Relaxed surfaces of C3Ti4Al2 (P-3m1)

Miller indices refer to the conventional cell with roughly a = 3.1 Å, c = 14.2 Å. A slab's termination, or an adsorbate's site, needn't be the most stable one. Unless it was free, the lattice is the bulk crystal's, which may come from another functional.

A (0001) slab with N added as an adsorbate (Al6C9NTi12), relaxed in RPBE with the first 18 atoms held:
28
Lattice="0 5.3568 0 -4.6391 2.6784 0 0 0 26.5982" pbc="T T F"
Al -1.546 0.893 6.14
Al -3.093 3.571 6.14
Al 0 3.571 6.14
Ti 0 0 8.414
Ti -1.546 2.678 8.414
Ti -3.093 5.357 8.414
C -3.093 1.786 9.491
C 0 1.786 9.491
C -1.546 4.464 9.491
Ti -1.546 0.893 10.841
Ti -3.093 3.571 10.841
Ti 0 3.571 10.841
C 0 0 12.049
C -1.546 2.678 12.049
C -3.093 5.357 12.049
Ti -3.093 1.786 13.257
Ti 0 1.786 13.257
Ti -1.546 4.464 13.257
C -1.543 0.891 14.606
C -3.093 3.569 14.606
C -4.638 6.251 14.606
Ti -4.637 2.677 15.69
Ti -1.544 2.677 15.698
Ti -3.091 5.356 15.698
Al -3.071 1.773 17.904
Al -4.638 4.486 17.903
Al -1.565 4.452 17.903
N -4.638 2.678 18.368
